Relaxed surfaces of TiO2 (Pbcn)

Miller indices refer to the conventional cell with roughly a = 4.6 Å, b = 5.5 Å, c = 19.8 Å. A slab's termination, or an adsorbate's site, needn't be the most stable one. Unless it was free, the lattice is the bulk crystal's, which may come from another functional.

A (100) slab (96 O and 48 Ti atoms), relaxed in r2SCAN:
144
Lattice="5.5039 0 0 0 19.8419 0 0 0 28.1298" pbc="T T F"
O 4.757 3.849 7.286
O 0.747 13.77 7.286
O 2.961 1.579 7.377
O 0.086 6.574 7.379
O 4.137 9.112 7.389
O 2.543 11.5 7.377
O 5.418 16.495 7.379
O 1.367 19.033 7.389
Ti 2.577 0.132 8.416
Ti 4.135 2.543 8.393
Ti 0.145 5.045 8.37
Ti 4.457 7.629 8.364
Ti 2.927 10.053 8.416
Ti 1.369 12.464 8.393
Ti 5.359 14.966 8.37
Ti 1.047 17.55 8.364
O 4.348 0.744 9.239
O 2.701 8.175 9.169
O 1.156 10.665 9.239
O 2.803 18.096 9.169
O 4.257 5.752 9.316
O 1.247 15.673 9.316
O 0.273 3.255 9.416
O 5.231 13.176 9.416
O 2.979 3.303 9.625
O 1.585 5.736 9.594
O 2.525 13.224 9.625
O 3.919 15.657 9.594
O 1.513 0.806 9.732
O 0.025 8.239 9.709
O 3.991 10.727 9.732
O 5.479 18.16 9.709
Ti 1.635 7.358 10.482
Ti 3.868 17.279 10.482
Ti 1.415 2.557 10.63
Ti 4.089 12.478 10.63
Ti 5.342 0.051 10.678
Ti 3.217 4.954 10.728
Ti 0.162 9.972 10.678
Ti 2.287 14.874 10.728
O 1.562 9.134 11.547
O 3.942 19.055 11.547
O 0.034 1.685 11.618
O 3.037 6.641 11.566
O 5.47 11.606 11.618
O 2.467 16.562 11.566
O 1.675 4.156 11.694
O 3.829 14.077 11.694
O 4.409 4.147 11.883
O 0.281 6.629 11.949
O 1.095 14.068 11.883
O 5.223 16.55 11.949
O 2.803 1.698 11.997
O 4.291 9.135 11.998
O 2.701 11.619 11.997
O 1.213 19.055 11.998
Ti 2.714 0.021 12.898
Ti 4.416 7.499 12.927
Ti 2.79 9.942 12.898
Ti 1.088 17.42 12.927
Ti 4.221 2.501 12.96
Ti 0.518 5.006 12.95
Ti 1.283 12.422 12.96
Ti 4.986 14.927 12.95
O 4.251 0.785 13.86
O 0.281 3.295 13.899
O 4.426 5.761 13.946
O 2.815 8.216 13.862
O 1.253 10.706 13.86
O 5.223 13.216 13.899
O 1.078 15.682 13.946
O 2.689 18.137 13.862
O 3.033 3.295 14.231
O 1.674 5.761 14.184
O 2.471 13.216 14.231
O 3.829 15.682 14.184
O 1.499 0.785 14.269
O 0.063 8.216 14.267
O 4.005 10.706 14.269
O 5.441 18.137 14.267
Ti 5.466 0.021 15.232
Ti 1.469 2.501 15.17
Ti 3.27 5.006 15.179
Ti 1.664 7.499 15.202
Ti 0.038 9.942 15.232
Ti 4.035 12.422 15.17
Ti 2.234 14.927 15.179
Ti 3.84 17.42 15.202
O 0.051 1.698 16.133
O 1.539 9.135 16.131
O 5.453 11.619 16.133
O 3.965 19.055 16.131
O 1.657 4.147 16.247
O 3.033 6.629 16.181
O 3.847 14.068 16.247
O 2.471 16.55 16.181
O 4.427 4.156 16.436
O 1.077 14.077 16.436
O 2.786 1.685 16.512
O 2.718 11.606 16.512
O 0.285 6.641 16.564
O 4.314 9.134 16.583
O 5.219 16.562 16.564
O 1.19 19.055 16.583
Ti 0.465 4.954 17.402
Ti 5.039 14.874 17.402
Ti 2.59 0.051 17.452
Ti 4.167 2.557 17.5
Ti 2.914 9.972 17.452
Ti 1.337 12.478 17.5
Ti 4.387 7.358 17.648
Ti 1.117 17.279 17.648
O 4.265 0.806 18.398
O 2.777 8.239 18.42
O 1.239 10.727 18.398
O 2.727 18.16 18.42
O 0.227 3.303 18.505
O 4.337 5.736 18.536
O 5.277 13.224 18.505
O 1.167 15.657 18.536
O 3.025 3.255 18.714
O 2.479 13.176 18.714
O 1.505 5.752 18.813
O 3.999 15.673 18.813
O 1.596 0.744 18.891
O 3.908 10.665 18.891
O 5.453 8.175 18.961
O 0.051 18.096 18.961
Ti 5.329 0.132 19.714
Ti 1.383 2.543 19.737
Ti 0.175 10.053 19.714
Ti 4.121 12.464 19.737
Ti 2.897 5.045 19.76
Ti 1.705 7.629 19.766
Ti 2.607 14.966 19.76
Ti 3.799 17.55 19.766
O 1.385 9.112 20.741
O 4.119 19.033 20.741
O 0.209 1.579 20.753
O 2.005 3.849 20.843
O 2.838 6.574 20.751
O 5.295 11.5 20.753
O 3.498 13.77 20.843
O 2.666 16.495 20.751

A (100) slab (96 O and 48 Ti atoms), relaxed in r2SCAN with the first 64 atoms held:
144
Lattice="5.5039 0 0 0 19.8419 0 0 0 28.5794" pbc="T T F"
O 4.28 0.785 11.798
O 0.312 3.284 11.848
O 2.816 8.221 11.813
O 1.224 10.706 11.798
O 5.192 13.205 11.848
O 2.688 18.141 11.813
O 4.453 5.767 11.902
O 1.051 15.688 11.902
O 1.701 5.767 12.126
O 3.803 15.688 12.126
O 1.528 0.785 12.23
O 3.064 3.284 12.179
O 0.064 8.221 12.215
O 3.976 10.706 12.23
O 2.44 13.205 12.179
O 5.44 18.141 12.215
Ti 1.579 7.428 13.148
Ti 3.925 17.349 13.148
Ti 0 0 13.152
Ti 1.579 2.493 13.156
Ti 3.334 4.96 13.152
Ti 0 9.921 13.152
Ti 3.925 12.414 13.156
Ti 2.17 14.881 13.152
O 0.064 1.7 14.089
O 3.064 6.637 14.124
O 1.528 9.136 14.074
O 5.44 11.621 14.089
O 2.44 16.558 14.124
O 3.976 19.057 14.074
O 1.701 4.154 14.177
O 3.803 14.075 14.177
O 4.453 4.154 14.402
O 1.051 14.075 14.402
O 2.816 1.7 14.491
O 0.312 6.637 14.455
O 4.28 9.136 14.505
O 2.688 11.621 14.491
O 5.192 16.558 14.455
O 1.224 19.057 14.505
Ti 2.752 0 15.428
Ti 4.331 2.493 15.424
Ti 0.582 4.96 15.428
Ti 4.331 7.428 15.431
Ti 2.752 9.921 15.428
Ti 1.173 12.414 15.424
Ti 4.922 14.881 15.428
Ti 1.173 17.349 15.431
O 4.28 0.785 16.35
O 1.224 10.706 16.35
O 0.312 3.284 16.4
O 2.816 8.221 16.364
O 5.192 13.205 16.4
O 2.688 18.141 16.364
O 4.453 5.767 16.453
O 1.051 15.688 16.453
O 3.064 3.284 16.731
O 1.701 5.767 16.678
O 2.44 13.205 16.731
O 3.803 15.688 16.678
O 1.528 0.785 16.781
O 0.064 8.221 16.766
O 3.976 10.706 16.781
O 5.44 18.141 16.766
O 4.953 5.322 7.438
O 0.551 15.243 7.438
O 2.763 3.302 7.47
O 0.075 8.258 7.492
O 2.74 13.223 7.47
O 5.429 18.179 7.492
O 1.285 0.869 7.61
O 4.219 10.79 7.61
O 2.359 6.255 7.966
Ti 0.58 6.605 8.02
O 3.145 16.176 7.966
Ti 4.924 16.526 8.02
Ti 3.397 4.752 8.271
Ti 2.107 14.673 8.271
Ti 1.638 2.325 8.619
Ti 5.344 9.697 8.599
Ti 3.866 12.246 8.619
Ti 0.16 19.618 8.599
O 5.488 1.745 9.49
O 1.589 4.224 9.539
O 1.489 9.348 9.474
O 0.016 11.666 9.49
O 3.915 14.145 9.539
O 4.015 19.268 9.474
O 0.08 6.602 9.835
O 5.424 16.522 9.835
O 2.771 1.715 9.922
O 4.35 4.159 9.864
O 4.2 8.99 9.878
O 2.733 11.636 9.922
O 1.154 14.079 9.864
O 1.303 18.911 9.878
Ti 4.373 2.524 10.794
Ti 0.58 4.889 10.843
Ti 2.576 9.874 10.759
Ti 1.131 12.445 10.794
Ti 4.924 14.81 10.843
Ti 2.928 19.795 10.759
Ti 4.397 7.479 11.078
Ti 1.107 17.4 11.078
Ti 1.645 7.479 17.501
Ti 3.859 17.4 17.501
Ti 3.332 4.889 17.736
Ti 2.172 14.81 17.736
Ti 1.621 2.524 17.785
Ti 5.328 9.874 17.82
Ti 3.883 12.445 17.785
Ti 0.176 19.795 17.82
O 0.019 1.715 18.657
O 1.598 4.159 18.715
O 2.832 6.602 18.745
O 1.449 8.99 18.702
O 5.485 11.636 18.657
O 3.906 14.079 18.715
O 2.672 16.522 18.745
O 4.055 18.911 18.702
O 4.341 4.224 19.041
O 1.163 14.145 19.041
O 2.736 1.745 19.09
O 4.241 9.348 19.105
O 2.768 11.666 19.09
O 1.263 19.268 19.105
Ti 4.39 2.325 19.961
Ti 2.592 9.697 19.981
Ti 1.114 12.246 19.961
Ti 2.912 19.618 19.981
Ti 0.645 4.752 20.308
Ti 4.859 14.673 20.308
O 5.111 6.255 20.614
Ti 3.332 6.605 20.559
O 0.393 16.176 20.614
Ti 2.172 16.526 20.559
O 4.037 0.869 20.969
O 1.467 10.79 20.969
O 0.012 3.302 21.11
O 2.201 5.322 21.141
O 2.827 8.258 21.087
O 5.492 13.223 21.11
O 3.303 15.243 21.141
O 2.677 18.179 21.087

A (010) slab (64 O and 32 Ti atoms), relaxed in r2SCAN:
96
Lattice="4.5515 0 0 0 19.8419 0 0 0 25.835" pbc="T T F"
O 3.391 1.507 7.296
O 1.781 18.33 7.265
O 3.654 16.206 7.49
O 1.067 13.437 7.629
Ti 2.344 0.133 7.891
Ti 0.066 14.827 8.259
O 1.155 5.936 8.351
O 3.409 4.083 8.458
O 3.932 8.863 8.466
Ti 2.558 17.227 8.51
Ti 4.221 2.454 8.682
O 0.94 0.867 8.759
O 1.279 10.854 8.811
Ti 0.069 7.268 9.036
Ti 1.98 12.536 8.993
O 3.359 18.957 9.009
O 3.276 14.004 9.148
O 1.352 15.83 9.079
Ti 2.169 4.93 9.488
O 1.181 3.3 9.843
Ti 0.042 9.978 9.784
O 3.229 6.545 9.949
O 3.418 1.649 10.065
O 3.531 11.599 10.122
O 1.007 8.279 10.192
O 3.39 16.514 10.333
O 0.969 18.222 10.279
O 1.15 13.337 10.375
Ti 0.046 19.811 10.368
Ti 2.334 14.999 10.736
O 3.231 4.128 11.248
O 1.133 5.786 11.173
Ti 2.089 2.569 11.393
O 3.169 9.088 11.359
O 1.279 0.841 11.501
Ti 2.267 7.384 11.513
O 0.916 10.759 11.581
Ti 0.04 17.339 11.619
Ti 4.381 12.321 11.654
O 3.606 19.035 11.738
O 3.48 14.081 11.839
O 1.058 15.709 11.87
Ti 4.483 4.938 12.34
O 0.917 3.294 12.671
O 3.534 6.601 12.689
Ti 2.249 9.958 12.709
O 3.19 1.72 12.881
O 1.32 8.252 12.864
O 3.19 11.641 12.954
O 1.32 18.173 12.971
Ti 2.249 0.037 13.126
O 3.534 16.522 13.146
O 0.917 13.215 13.164
Ti 4.483 14.859 13.495
O 3.48 4.16 13.996
O 1.058 5.788 13.965
O 3.606 9.114 14.097
Ti 4.381 2.4 14.181
Ti 0.04 7.418 14.216
O 0.916 0.838 14.254
O 1.279 10.762 14.334
Ti 2.267 17.305 14.322
Ti 2.089 12.49 14.442
O 3.169 19.009 14.476
O 3.231 14.049 14.587
O 1.133 15.707 14.662
Ti 2.334 5.078 15.099
O 1.15 3.416 15.46
O 3.39 6.593 15.502
Ti 0.046 9.89 15.467
O 0.969 8.301 15.556
O 1.007 18.2 15.643
O 3.531 1.678 15.713
O 3.418 11.57 15.77
O 3.229 16.466 15.886
O 1.181 13.221 15.992
Ti 0.042 0.057 16.051
Ti 2.169 14.851 16.347
O 3.276 4.083 16.687
Ti 1.98 2.615 16.842
O 1.352 5.909 16.756
O 3.359 9.036 16.826
Ti 0.069 17.189 16.799
O 1.279 0.933 17.024
O 0.94 10.788 17.076
Ti 4.221 12.375 17.153
Ti 2.558 7.306 17.325
O 3.409 14.004 17.377
O 3.932 18.784 17.369
O 1.155 15.857 17.484
Ti 0.066 4.906 17.576
Ti 2.344 10.054 17.944
O 1.067 3.516 18.206
O 3.654 6.285 18.345
O 3.391 11.428 18.539
O 1.781 8.409 18.57

A (012) slab (96 O and 48 Ti atoms), relaxed in r2SCAN:
144
Lattice="4.5515 0 0 0 22.6908 0 0 0 28.9246" pbc="T T F"
O 3.888 12.367 7.252
O 3.132 9.573 7.367
O 3.881 15.282 7.443
O 3.594 6.821 7.593
O 3.894 18.223 7.604
O 3.182 4.044 7.785
O 3.965 21.187 7.785
O 3.508 1.257 7.927
Ti 4.259 10.777 8.088
Ti 2.514 8.08 8.323
Ti 4.408 13.773 8.324
Ti 4.237 5.319 8.488
Ti 4.402 16.71 8.493
Ti 2.478 2.539 8.687
Ti 4.409 19.654 8.655
O 0.888 9.408 8.907
O 1.13 12.268 8.925
Ti 4.419 22.64 8.868
O 1.346 6.649 9.097
O 1.076 15.183 9.149
O 0.899 3.91 9.278
O 1.058 18.111 9.346
O 1.265 1.186 9.433
O 1.07 21.013 9.534
O 3.505 10.853 9.77
O 3.274 13.677 9.771
O 3.244 16.601 9.91
O 3.216 8.138 9.992
O 3.246 19.537 10.074
O 3.566 5.376 10.179
O 3.275 2.596 10.319
O 3.312 22.457 10.316
Ti 2.17 12.104 10.366
Ti 0.13 9.403 10.641
Ti 2.167 15.098 10.643
Ti 2.12 6.632 10.789
Ti 2.163 18.039 10.828
Ti 0.138 3.88 10.967
Ti 2.184 20.979 10.961
Ti 2.238 1.213 11.329
O 1.297 10.734 11.378
O 1.236 13.569 11.369
O 0.917 7.961 11.535
O 1.324 16.501 11.6
O 1.309 5.218 11.729
O 1.351 19.437 11.802
O 1.034 2.519 11.92
O 1.295 22.38 11.92
O 3.297 12.167 12.189
O 3.579 14.996 12.188
O 3.631 17.921 12.317
O 3.611 9.476 12.356
O 3.62 20.869 12.503
O 3.18 6.732 12.553
O 3.514 1.128 12.704
O 3.58 3.955 12.697
Ti 4.507 13.428 12.785
Ti 2.363 10.749 13.112
Ti 4.466 16.413 13.112
Ti 4.431 7.993 13.276
Ti 4.475 19.365 13.259
Ti 2.363 5.234 13.446
Ti 4.461 22.288 13.462
Ti 4.516 2.627 13.754
O 0.972 12.071 13.81
O 1.028 14.904 13.796
O 1.34 9.298 13.949
O 0.939 17.83 14.035
O 0.928 6.567 14.134
O 0.925 20.787 14.212
O 0.964 1.027 14.33
O 1.251 3.867 14.335
O 3.527 13.489 14.589
O 3.24 16.329 14.595
O 3.201 19.259 14.713
O 3.204 10.788 14.791
O 3.215 22.217 14.889
O 3.616 8.058 14.975
O 3.303 2.451 15.128
O 3.247 5.285 15.115
Ti 2.24 14.728 15.17
Ti 0.088 12.121 15.478
Ti 2.185 17.758 15.463
Ti 2.155 9.362 15.649
Ti 2.199 20.682 15.665
Ti 2.191 0.943 15.812
Ti 0.088 6.607 15.813
Ti 2.231 3.927 16.14
O 1.304 13.401 16.228
O 1.238 16.228 16.221
O 0.905 10.624 16.372
O 1.344 19.178 16.421
O 1.335 7.88 16.569
O 1.355 22.125 16.607
O 1.304 2.359 16.736
O 1.021 5.189 16.736
O 3.31 14.836 17.004
O 3.57 17.667 17.004
O 3.626 20.609 17.123
O 3.585 12.138 17.196
O 3.6 0.855 17.325
O 3.193 9.395 17.389
O 3.572 6.621 17.546
O 3.511 3.787 17.556
Ti 4.514 16.143 17.596
Ti 2.413 13.476 17.957
Ti 4.459 19.068 17.963
Ti 4.396 10.723 18.135
Ti 4.439 22.008 18.096
Ti 4.443 2.258 18.281
Ti 2.406 7.953 18.283
Ti 4.446 5.251 18.558
O 0.999 14.76 18.605
O 1.036 17.59 18.609
O 1.29 11.979 18.746
O 0.94 9.218 18.933
O 0.971 20.509 18.85
O 0.969 0.755 19.014
O 0.998 3.679 19.153
O 1.23 6.503 19.155
O 3.346 19.033 19.391
O 3.541 16.169 19.491
O 3.175 13.446 19.647
O 3.334 21.936 19.578
O 3.352 2.173 19.775
O 3.622 10.707 19.828
O 3.406 5.087 20
O 3.164 7.948 20.018
Ti 2.143 17.407 20.057
Ti 0.202 14.817 20.238
Ti 2.133 20.392 20.269
Ti 2.127 0.646 20.431
Ti 1.961 12.037 20.437
Ti 2.132 3.583 20.6
Ti 0.238 9.276 20.602
Ti 1.983 6.579 20.837
O 1.233 16.099 20.997
O 0.907 13.311 21.139
O 1.689 18.859 21.14
O 1.318 10.534 21.332
O 1.619 21.824 21.321
O 1.606 2.074 21.481
O 0.857 7.783 21.557
O 1.612 4.989 21.673

A (112) slab (128 O and 64 Ti atoms), relaxed in r2SCAN:
192
Lattice="7.1421 0 0 -1.3409 21.0455 0 0 0 27.9116" pbc="T T F"
O 3.578 0.916 6.809
O 0.071 20.121 7.39
Ti 1.788 0.703 7.522
O 0.717 17.394 7.541
O -0.054 1.519 7.577
O 3.675 9.445 7.553
O 2.508 12.215 7.617
Ti 5.201 0.891 7.669
O 4.902 6.793 7.668
O 6.206 4.152 7.842
O 5.289 18.234 8.368
O -0.025 12.617 8.533
Ti 3.065 10.757 8.604
Ti 0.071 18.479 8.555
Ti 4.295 8.154 8.698
O 1.192 9.982 8.674
O 6.052 15.142 8.699
Ti 5.508 5.516 8.805
O 2.434 7.352 8.832
O 6.1 8.991 8.846
O 4.878 11.587 8.791
O 4.089 20.566 8.763
O 4.87 2.199 8.868
O 3.643 4.689 8.924
O 0.202 6.342 8.939
Ti 1.777 13.261 8.896
Ti 5.319 13.516 8.997
Ti 6.81 2.946 9.077
O 1.433 3.645 9.05
Ti -0.519 10.857 9.1
O 3.552 14.18 9.121
O 2.983 16.886 9.098
Ti 3.743 18.575 9.086
O 2.37 1.117 9.233
Ti 0.7 8.202 9.201
Ti 1.967 5.579 9.31
O 1.805 19.372 9.387
Ti 3.194 2.879 9.471
O 1.254 14.84 9.983
O 3.589 9.539 10.129
O 4.862 6.886 10.225
O 2.221 12.086 10.164
O 6.089 4.208 10.35
Ti 2.987 15.631 10.308
O -0.541 20.161 10.251
Ti -0.505 15.607 10.363
O 0.104 17.359 10.394
O 6.904 1.538 10.558
Ti 1.249 20.535 10.644
O 5.829 13.655 10.72
O 4.219 18.894 10.845
Ti 4.946 20.762 10.765
O -0.419 10.98 10.892
O 0.752 8.321 10.978
O 4.81 16.168 11.006
O 4.311 0.388 11.146
O 1.982 5.653 11.071
O 3.296 3.061 11.201
O 2.493 16.883 11.794
O 4.245 11.529 11.944
Ti 4.914 6.995 12.05
Ti 3.626 9.659 11.97
O 3.142 14.13 12.009
O 2.032 0.999 12.118
O 5.453 8.868 12.124
Ti 2.321 12.391 12.099
Ti 6.12 4.291 12.239
O 6.691 6.202 12.242
Ti 5.857 12.377 12.179
Ti 0.731 17.559 12.203
O 1.344 19.353 12.178
O 0.777 3.558 12.321
O 3.135 7.813 12.269
O 1.903 10.476 12.282
Ti 4.301 17.461 12.253
Ti 0.384 1.653 12.448
O 4.378 5.162 12.403
Ti 0.064 9.691 12.364
O 0.039 15.693 12.355
Ti 1.324 6.985 12.452
O 0.652 13.047 12.511
Ti 3.919 1.537 12.553
O 5.55 2.525 12.603
Ti 2.61 4.295 12.638
O 5.326 20.949 12.562
O -1.114 18.17 12.803
O 5.479 13.676 13.437
O 0.674 8.365 13.545
O -0.642 11.006 13.474
O 3.719 18.88 13.57
O 1.931 5.726 13.66
O 3.112 3.023 13.773
Ti 3.608 14.442 13.786
Ti 0.115 14.491 13.777
O 4.322 16.193 13.778
O 4.013 0.308 13.93
O 2.911 12.553 13.981
O 3.811 9.838 14.139
O 1.26 17.714 14.134
Ti 5.468 19.416 14.135
Ti 1.974 19.465 14.126
O 4.992 7.136 14.252
O 1.863 15.027 14.342
O 0.423 1.855 14.437
O 6.249 4.496 14.367
O 0.103 20.231 14.474
O -0.446 15.736 15.108
Ti 4.313 8.566 15.274
O 1.373 10.336 15.308
O 0.257 12.958 15.35
Ti 3.004 11.324 15.359
O 4.93 20.859 15.4
Ti 6.86 3.17 15.547
Ti 5.599 5.876 15.46
O 2.546 7.7 15.508
Ti -0.603 11.208 15.464
O 5.02 2.386 15.63
O 3.789 5.048 15.642
O 6.146 9.304 15.591
O 5.544 18.214 15.557
Ti 1.066 0.484 15.733
O 0.232 6.659 15.669
Ti 0.803 8.57 15.673
O 4.238 14.553 15.734
Ti 4.851 16.348 15.709
Ti 1.281 16.446 15.659
Ti 4.603 0.47 15.812
O 1.47 3.994 15.788
O 4.891 11.862 15.793
Ti 3.297 3.202 15.941
Ti 2.009 5.866 15.862
O 2.44 19.776 15.902
O 2.678 1.332 15.968
O 3.09 17.024 16.118
O 3.628 9.801 16.711
O 4.942 7.208 16.841
O 2.613 12.473 16.765
O 6.172 4.54 16.934
O 0.772 17.739 16.906
O 0.2 1.881 17.02
Ti 0.636 13.145 17.147
O 1.364 15.013 17.067
O -0.246 20.252 17.191
Ti 4.333 13.371 17.268
O 0.019 11.323 17.354
O 5.478 16.547 17.518
Ti -1.055 18.3 17.548
O 0.835 8.653 17.562
Ti 2.596 18.276 17.604
O 4.702 0.775 17.747
O 2.062 5.976 17.686
O 6.123 13.746 17.661
O 3.334 3.323 17.783
O 4.329 19.067 17.929
Ti 3.73 9.982 18.441
O 3.777 14.535 18.525
Ti 4.956 7.283 18.602
Ti 6.223 4.659 18.711
O 4.553 11.744 18.678
Ti 0.301 2.005 18.811
Ti 0.113 9.916 18.834
Ti 1.84 15.332 18.825
O 2.6 17.021 18.814
O 2.03 19.726 18.791
O 5.491 9.217 18.861
Ti 0.263 20.391 18.915
O 6.721 6.519 18.972
O 3.28 8.173 18.987
O 2.054 10.662 19.043
Ti 3.805 20.645 19.016
O 2.045 1.274 19.121
O 0.823 3.871 19.066
O 4.489 5.509 19.08
Ti 1.415 7.346 19.106
O 1.493 13.34 19.149
O 5.731 2.88 19.238
Ti 2.628 4.707 19.213
O -0.47 18.765 19.213
Ti 3.858 2.104 19.307
O 6.948 0.245 19.379
Ti 5.511 15.428 19.357
O 0.293 15.673 19.544
O 0.717 8.709 20.07
O 2.021 6.069 20.243
Ti 1.722 11.97 20.243
O 4.416 0.646 20.295
O -0.165 11.342 20.335
O 3.248 3.417 20.358
Ti 5.135 12.159 20.389
O 4.865 16.513 20.37
O 5.512 13.786 20.521
O 3.345 11.945 21.102
